Relaxed surfaces of AlRu2O6 (P321)

Miller indices refer to the conventional cell with roughly a = 8.5 Å, c = 4.3 Å. A slab's termination, or an adsorbate's site, needn't be the most stable one. Unless it was free, the lattice is the bulk crystal's, which may come from another functional.

A (21-30) slab (12 Al, 72 O and 24 Ru atoms, net moment 0.5 μB), relaxed in r2SCAN with the first 43 atoms held:
108
Lattice="4.3158 0 0 0.0204 22.2936 0 0 0 26.89" pbc="T T F"
O 1.103 10.298 11.421
O 1.184 17.571 11.423
O 1.101 2.691 11.457
O 3.142 11.811 11.642
O 3.149 4.279 11.687
O 3.329 19.232 11.748
Ru 2.159 5.975 11.879
Ru 4.328 13.406 11.883
Al 4.326 20.801 11.991
O 1.167 14.957 12.234
O 0.976 0.067 12.32
O 1.184 7.621 12.303
O 3.214 16.459 12.612
O 3.121 1.719 12.688
O 3.213 9.191 12.716
Al 2.117 3.301 12.915
Ru 2.158 10.816 12.985
Ru 4.314 18.057 12.961
O 1.101 4.885 13.111
O 0.997 12.39 13.232
O 1.011 19.736 13.152
O 3.205 6.556 13.454
O 3.315 13.855 13.512
O 3.34 21.368 13.481
Al 2.189 8.091 13.83
Ru 4.306 0.736 13.897
Ru 2.157 15.41 13.88
O 1.092 2.371 14.174
O 1.173 9.644 14.176
O 1.111 17.057 14.21
O 3.132 3.884 14.395
O 3.159 18.645 14.44
O 3.319 11.305 14.501
Ru 4.317 5.479 14.635
Ru 2.169 20.341 14.631
Al 4.316 12.874 14.744
O 1.157 7.03 14.987
O 0.986 14.434 15.072
O 1.195 21.988 15.056
O 3.204 8.532 15.365
O 3.131 16.085 15.441
O 3.203 1.264 15.468
Al 2.127 17.668 15.667
O 2.642 2.803 6.974
O 1.572 9.672 7.164
O 0.918 5.624 7.436
Ru 2.069 4.36 7.747
O 3.289 0.157 7.919
O 3.307 7.319 7.934
O 1.289 14.593 7.982
Al 2.27 1.606 8.349
Ru 2.244 8.718 8.34
O 1.045 3.063 8.699
O 2.775 12.075 8.777
O 3.344 4.825 8.996
O 3.15 19.804 8.954
Ru 2.146 13.762 9.132
Al 4.312 6.411 9.17
Ru 4.169 21.398 9.16
O 1.178 0.571 9.415
O 0.977 7.946 9.521
O 3.124 9.648 9.837
O 2.864 17.116 9.779
O 3.198 2.086 9.859
Al 2.196 11.2 10.245
Ru 2.245 18.798 10.243
Ru 4.312 3.657 10.261
O 1.017 5.366 10.347
O 1.058 12.728 10.318
O 0.978 20.32 10.446
O 3.172 14.554 10.55
O 3.334 6.981 10.69
O 3.303 21.796 10.797
Ru 2.126 1.052 11.13
Ru 4.321 8.639 11.152
Al 2.257 16.092 11.16
Ru 2.161 2.894 15.677
Ru 4.29 10.125 15.716
O 1.126 19.229 15.831
O 1.041 11.806 15.901
O 1.001 4.456 15.999
O 3.35 13.467 16.243
O 3.195 20.985 16.194
O 3.337 5.928 16.353
Ru 2.17 7.473 16.623
Ru 0.132 15.13 16.589
Al 2.093 0.092 16.7
O 1.165 1.689 16.91
O 1.05 16.66 16.866
O 1.086 9.099 16.966
O 3.175 3.49 17.23
O 3.205 10.736 17.23
O 3.169 18.43 17.15
Ru 4.302 19.841 17.21
Ru 2.075 12.449 17.358
Al 0.077 4.911 17.466
O 1.192 14.053 17.739
O 1.109 21.237 17.734
O 0.989 6.418 18.007
Ru 4.22 2.171 18.172
O 3.123 8.237 18.22
O 3.076 0.848 18.344
Al 2.051 9.787 18.334
O 1.446 11.435 18.755
O 0.5 3.743 18.888
Ru 0.119 7.517 19.392
O 1.169 8.948 19.72
O 3.782 6.609 20.621
